Relaxed surfaces of Sc3RhC4 (Immm)

Miller indices refer to the conventional cell with roughly a = 3.4 Å, b = 4.5 Å, c = 12.2 Å. A slab's termination, or an adsorbate's site, needn't be the most stable one. Unless it was free, the lattice is the bulk crystal's, which may come from another functional.

A (112) slab (20 C, 5 Rh and 15 Sc atoms), relaxed in r2SCAN:
40
Lattice="5.6148 0 0 -0.7565 6.6764 0 0 0 26.7819" pbc="T T F"
C 3.138 2.087 7.796
C 4.373 1.707 8.173
Sc 1 2.569 8.169
Sc 1.927 6.672 8.422
Rh 4.763 6.574 8.594
C 0.4 4.826 8.693
Sc 3.819 4.002 8.757
C 1.58 4.5 9.369
C 1.325 1.146 9.891
Sc 4.612 1.556 10.602
C 2.332 0.704 10.777
Rh 2.872 5.606 10.821
Sc 0.039 5.576 10.956
C 4.035 3.765 11.101
Sc 1.809 2.939 11.234
C 5.183 3.42 11.896
C 4.008 6.638 12.391
Sc 2.548 0.469 13.093
C -0.457 6.289 13.188
Rh 0.757 4.487 13.391
Sc 3.564 4.487 13.391
C 1.971 2.685 13.594
Sc 5.336 1.828 13.689
C 3.12 2.336 14.391
C 1.945 5.554 14.886
Sc -0.296 6.034 15.548
C 3.093 5.209 15.681
Sc 1.474 3.397 15.826
C -0.062 1.593 16.005
Rh 4.256 3.367 15.961
Sc 3.272 0.742 16.18
C 0.945 1.151 16.891
C -0.067 4.474 17.413
Sc 3.309 4.971 18.025
C 1.113 4.148 18.089
Rh 2.365 2.4 18.188
Sc 5.201 2.302 18.36
C 3.511 0.59 18.609
Sc 0.514 6.404 18.613
C 4.746 0.211 18.986

A (001) slab (12 C, 3 Rh and 9 Sc atoms), relaxed in r2SCAN:
24
Lattice="3.3934 0 0 0 4.4733 0 0 0 31.728" pbc="T T F"
Sc 1.697 0 7.575
C 0 1.535 8.117
C 0 2.938 8.117
Rh 0 0 9.756
Sc 1.697 2.237 9.768
C 0 1.517 11.33
C 0 2.956 11.33
Sc 1.697 0 12.074
Sc 0 2.237 13.558
C 1.697 0.719 14.293
C 1.697 3.755 14.293
Sc 0 0 15.864
Rh 1.697 2.237 15.864
C 1.697 0.719 17.435
C 1.697 3.755 17.435
Sc 0 2.237 18.17
Sc 1.697 0 19.654
C 0 1.517 20.398
C 0 2.956 20.398
Rh 0 0 21.972
Sc 1.697 2.237 21.96
C 0 1.535 23.611
C 0 2.938 23.611
Sc 1.697 0 24.153

A (100) slab (28 C, 7 Rh and 21 Sc atoms), relaxed in r2SCAN:
56
Lattice="4.4733 0 0 0 12.2091 0 0 0 25.0803" pbc="T T F"
Sc 2.237 0 7.53
Sc 0 2.439 7.508
Rh 2.237 6.105 7.547
Sc 0 9.77 7.508
C 0.668 4.602 7.589
C 3.805 4.602 7.589
C 0.668 7.608 7.589
C 3.805 7.608 7.589
Rh 0 0 9.007
C 1.507 1.584 9.045
C 2.966 1.584 9.045
C 1.507 10.625 9.045
C 2.966 10.625 9.045
Sc 2.237 3.845 9.121
Sc 2.237 8.364 9.121
Sc 0 6.105 9.27
Sc 2.237 0 10.826
Sc 0 2.287 10.842
Sc 0 9.923 10.842
C 0.717 4.5 10.877
C 3.756 4.5 10.877
C 0.717 7.709 10.877
C 3.756 7.709 10.877
Rh 2.237 6.105 11.017
Rh 0 0 12.54
C 1.511 1.541 12.54
C 2.962 1.541 12.54
Sc 2.237 3.745 12.54
Sc 0 6.105 12.54
Sc 2.237 8.464 12.54
C 1.511 10.668 12.54
C 2.962 10.668 12.54
Rh 2.237 6.105 14.063
Sc 0 2.287 14.239
C 0.717 4.5 14.203
C 3.756 4.5 14.203
C 0.717 7.709 14.203
C 3.756 7.709 14.203
Sc 0 9.923 14.239
Sc 2.237 0 14.254
Sc 0 6.105 15.81
C 1.507 1.584 16.036
C 2.966 1.584 16.036
Sc 2.237 3.845 15.959
Sc 2.237 8.364 15.959
C 1.507 10.625 16.036
C 2.966 10.625 16.036
Rh 0 0 16.073
Sc 2.237 0 17.55
C 0.668 4.602 17.491
C 3.805 4.602 17.491
Rh 2.237 6.105 17.533
C 0.668 7.608 17.491
C 3.805 7.608 17.491
Sc 0 2.439 17.572
Sc 0 9.77 17.572

A (101) slab (32 C, 8 Rh and 24 Sc atoms), relaxed in r2SCAN:
64
Lattice="6.7192 0 0 2.9782 8.4365 0 0 0 27.978" pbc="T T F"
Sc 1.041 2.02 7.687
Sc 3.997 3.343 8.232
Sc 5.512 7.528 8.187
C 5.723 1.98 8.767
C 6.194 3.311 8.773
C 7.28 6.189 8.771
C 7.702 7.472 8.789
Rh 9.645 8.413 9.036
Rh 8.166 4.272 9.107
C 1.971 0.902 9.399
C 3.38 5.19 9.444
C 3.851 6.498 9.43
C 2.425 2.301 9.502
Sc 4.19 0.88 10.065
Sc 5.685 5.119 10.076
Sc 7.056 2.211 10.73
Sc 8.537 6.515 10.761
Sc 3.136 3.634 11.338
Sc 4.625 7.851 11.335
C 4.937 2.247 11.936
C 5.412 3.589 11.931
C 6.884 7.816 11.942
C 6.404 6.468 11.953
Rh 7.352 4.512 12.293
Rh 5.836 0.319 12.423
C 1.072 1.231 12.762
C 1.547 2.588 12.777
C 2.568 5.444 12.785
C 3.052 6.802 12.774
Sc 3.33 1.2 13.36
Sc 4.824 5.41 13.366
Sc 6.19 2.607 14.002
Sc 7.656 6.737 13.976
Sc 2.303 3.934 14.612
Sc 3.796 8.144 14.618
C 4.075 2.542 15.204
C 4.559 3.9 15.193
C 5.58 6.756 15.201
C 6.054 8.113 15.216
Rh 5.031 0.588 15.555
Rh 6.493 4.832 15.685
C 6.962 1.528 16.036
C 7.441 2.876 16.025
C 8.434 5.755 16.047
C 8.909 7.097 16.042
Sc 2.501 1.493 16.643
Sc 3.991 5.71 16.64
Sc 5.309 2.829 17.217
Sc 6.79 7.132 17.248
Sc 6.678 0.028 17.913
Sc 8.161 4.225 17.902
C 3.276 2.846 18.548
C 3.746 4.154 18.534
C 4.702 7.043 18.476
C 2.177 0.005 18.579
Rh 4.201 0.931 18.942
Rh 5.68 5.072 18.871
C 6.143 1.872 19.189
C 6.566 3.155 19.207
C 7.652 6.033 19.205
C 8.123 7.364 19.211
Sc 3.13 6.001 19.746
Sc 1.615 1.816 19.791
Sc 6.085 7.324 20.291
